Relaxed point defects in BaY2Te4 (Pnma)

Each is one defect in a periodic cell, named by the atoms that it adds and removes. Nearby atoms may have rearranged, and its site needn't be the most stable one. Unless it was free, the lattice is the bulk crystal's, which may come from another functional.

One Te vacancy (Ba12Te47Y24, net moment 1 μB), relaxed in r2SCAN+rVV10:
83
Lattice="0 -13.3737 0 -13.7076 -13.3737 0 0 -13.3737 -16.193" pbc="T T T"
Te -5.092 -30.092 -15.724
Te -5.093 -25.633 -15.724
Te -5.092 -21.174 -15.724
Te -1.251 -25.633 -14.951
Te -1.249 -21.184 -14.916
Te -1.249 -16.708 -14.916
Y -7.963 -25.633 -14.655
Y -7.959 -30.095 -14.645
Y -7.959 -21.171 -14.645
Y -12.886 -36.785 -14.43
Y -12.892 -32.32 -14.416
Y -12.886 -27.855 -14.43
Te -10.896 -34.546 -13.594
Te -10.896 -30.093 -13.594
Te -10.892 -25.633 -13.587
Ba -3.586 -27.86 -13.453
Ba -3.586 -23.406 -13.453
Ba -3.588 -18.946 -13.439
Te -7.225 -27.857 -12.705
Te -7.225 -23.408 -12.705
Te -7.222 -18.946 -12.698
Te -0.363 -18.946 -11.579
Te -0.295 -14.444 -11.541
Te -0.295 -10.074 -11.541
Ba -10.406 -27.894 -10.901
Ba -10.406 -23.372 -10.901
Ba -10.433 -32.32 -10.849
Te -4.084 -25.633 -10.699
Te -4.051 -21.196 -10.695
Te -4.051 -16.696 -10.695
Y -6.088 -23.395 -9.869
Y -6.032 -18.946 -9.873
Y -6.088 -14.497 -9.869
Y -1.116 -21.18 -9.655
Y -1.116 -16.712 -9.655
Y -1.22 -12.259 -9.668
Te -8.228 -25.633 -9.314
Te -8.119 -21.163 -9.338
Te -8.119 -16.729 -9.338
Te -11.947 -30.054 -8.568
Te -11.947 -21.212 -8.568
Te -1.736 -18.946 -7.625
Te -1.708 -14.459 -7.615
Te -1.708 -10.059 -7.615
Te -5.595 -23.408 -6.876
Te -5.593 -18.946 -6.866
Te -5.595 -14.484 -6.876
Y -12.568 -18.946 -6.567
Y -12.609 -27.949 -6.449
Y -12.609 -23.317 -6.449
Y -7.659 -25.633 -6.322
Y -7.66 -21.172 -6.33
Y -7.66 -16.721 -6.33
Te -9.671 -23.415 -5.52
Te -9.652 -18.946 -5.489
Te -9.671 -14.477 -5.52
Ba -3.278 -16.717 -5.355
Ba -3.278 -7.802 -5.355
Ba -3.285 -12.259 -5.342
Te -13.341 -30.132 -4.58
Te -13.305 -25.633 -4.631
Te -13.341 -21.133 -4.58
Te -6.48 -21.179 -3.504
Te -6.48 -16.713 -3.504
Te -6.482 -12.259 -3.499
Ba -10.12 -21.172 -2.74
Ba -10.12 -16.72 -2.74
Ba -10.119 -12.259 -2.74
Te -2.794 -14.486 -2.618
Te -2.794 -10.032 -2.618
Te -2.8 -5.572 -2.614
Y -0.805 -12.259 -1.771
Y -0.831 -7.802 -1.732
Y -0.831 -3.343 -1.732
Y -5.735 -18.946 -1.564
Y -5.73 -14.489 -1.561
Y -5.73 -10.029 -1.561
Te -12.453 -23.4 -1.243
Te -12.464 -18.946 -1.232
Te -12.453 -14.492 -1.243
Te -8.602 -18.946 -0.479
Te -8.6 -14.491 -0.481
Te -8.6 -10.027 -0.481
